Relaxed surfaces of NiPSe (P213)

Miller indices refer to the conventional cell with roughly a = 5.7 Å. A slab's termination, or an adsorbate's site, needn't be the most stable one. Unless it was free, the lattice is the bulk crystal's, which may come from another functional.

A (100) slab (8 Ni, 8 P and 8 Se atoms), relaxed in RPBE:
24
Lattice="5.7731 0 0 0 5.7731 0 0 0 24.009" pbc="T T F"
Se 0.738 5.015 6.913
P 2.136 2.022 7.056
Ni 2.927 0.05 7.728
Ni 0.157 2.776 7.849
Se 3.597 3.52 8.113
P 5.148 0.629 8.192
Se 2.185 0.757 9.907
P 0.694 3.636 9.913
Ni 5.696 5.755 10.479
Ni 2.796 3.041 10.684
Se 5.086 2.277 11.237
P 3.549 5.158 11.205
P 2.224 2.271 12.804
Se 0.687 5.164 12.772
Ni 2.977 0.155 13.325
Ni 0.077 2.868 13.53
P 5.079 0.75 14.096
Se 3.588 3.644 14.102
P 0.625 3.515 15.817
Se 2.176 0.633 15.896
Ni 5.616 5.662 16.16
Ni 2.846 2.937 16.281
P 3.637 4.908 16.953
Se 5.035 2.129 17.096

A (100) slab with CO2H added as an adsorbate (1 C, 1 H, 16 Ni, 2 O, 16 P and 16 Se atoms), relaxed in RPBE with the first 24 atoms held:
52
Lattice="5.7731 5.7731 0 -5.7731 5.7731 0 0 0 24.009" pbc="T T F"
Se 0.738 5.015 5.663
Se 0.738 10.789 5.663
P -3.637 7.795 5.806
P 2.136 7.795 5.806
Ni -2.846 5.823 6.478
Ni 2.927 5.823 6.478
Ni 0.157 2.776 6.599
Ni 0.157 8.549 6.599
P -0.625 0.629 6.942
Se -2.176 3.52 6.863
P -0.625 6.402 6.942
Se -2.176 9.293 6.863
P 0.694 3.636 8.663
Se -3.588 6.53 8.657
Se 2.185 6.53 8.657
P 0.694 9.409 8.663
Ni -0.077 5.755 9.229
Ni 5.696 5.755 9.229
Ni -2.977 3.041 9.434
Ni 2.796 3.041 9.434
Se -0.687 2.277 9.987
P -2.224 5.158 9.955
P 3.549 5.158 9.955
Se -0.687 8.05 9.987
P 2.216 2.279 11.54
Se -5.088 5.173 11.529
Se 0.683 5.171 11.533
P 2.222 8.05 11.557
Ni -2.799 5.937 12.063
Ni 2.984 5.921 12.097
Ni 0.068 2.879 12.281
Ni 0.075 8.652 12.286
P -0.69 0.766 12.849
Se 3.582 3.634 12.826
P -0.706 6.536 12.848
Se -2.195 3.651 12.86
P 0.606 3.529 14.582
P 0.619 9.333 14.583
Se -3.615 6.424 14.661
Se 2.116 6.463 14.666
Ni -0.187 5.679 14.928
Ni 5.617 5.703 14.948
Ni 2.805 2.932 15.068
Ni -2.951 2.966 15.051
P -2.153 4.924 15.733
P 3.587 4.94 15.658
Se -0.745 2.16 15.877
Se -0.778 7.936 15.866
C 3.332 5.279 17.55
H -1.316 9.512 17.851
O 2.648 6.182 17.968
O 3.99 4.429 18.375

A (100) slab with CO2H added as an adsorbate (1 C, 1 H, 16 Ni, 2 O, 16 P and 16 Se atoms), relaxed in RPBE with the first 24 atoms held:
52
Lattice="5.7731 5.7731 0 -5.7731 5.7731 0 0 0 24.009" pbc="T T F"
Se 0.738 5.015 5.663
Se 0.738 10.789 5.663
P -3.637 7.795 5.806
P 2.136 7.795 5.806
Ni -2.846 5.823 6.478
Ni 2.927 5.823 6.478
Ni 0.157 2.776 6.599
Ni 0.157 8.549 6.599
P -0.625 0.629 6.942
Se -2.176 3.52 6.863
P -0.625 6.402 6.942
Se -2.176 9.293 6.863
P 0.694 3.636 8.663
Se -3.588 6.53 8.657
Se 2.185 6.53 8.657
P 0.694 9.409 8.663
Ni -0.077 5.755 9.229
Ni 5.696 5.755 9.229
Ni -2.977 3.041 9.434
Ni 2.796 3.041 9.434
Se -0.687 2.277 9.987
P -2.224 5.158 9.955
P 3.549 5.158 9.955
Se -0.687 8.05 9.987
Se -5.088 5.17 11.533
Se 0.687 5.174 11.53
P 2.223 2.279 11.556
P 2.218 8.056 11.55
Ni -2.786 5.923 12.089
Ni 2.976 5.939 12.062
Ni 0.079 2.878 12.285
Ni 0.069 8.652 12.281
P -0.704 0.764 12.849
Se -2.183 3.647 12.837
P -0.693 6.539 12.842
Se 3.578 3.654 12.858
P 0.612 3.546 14.582
P 0.602 9.298 14.572
Se 2.153 6.422 14.66
Se -3.674 6.467 14.685
Ni -0.159 5.697 14.932
Ni 5.578 5.681 14.927
Ni 2.819 2.958 15.05
Ni 2.8 8.7 15.082
P -2.162 4.922 15.649
P 3.609 4.922 15.729
Se -0.776 2.146 15.865
Se -0.748 7.922 15.863
O -2.15 5.322 17.329
O -4.233 4.561 17.965
C -3.151 5.03 18.221
H -2.799 5.308 19.234
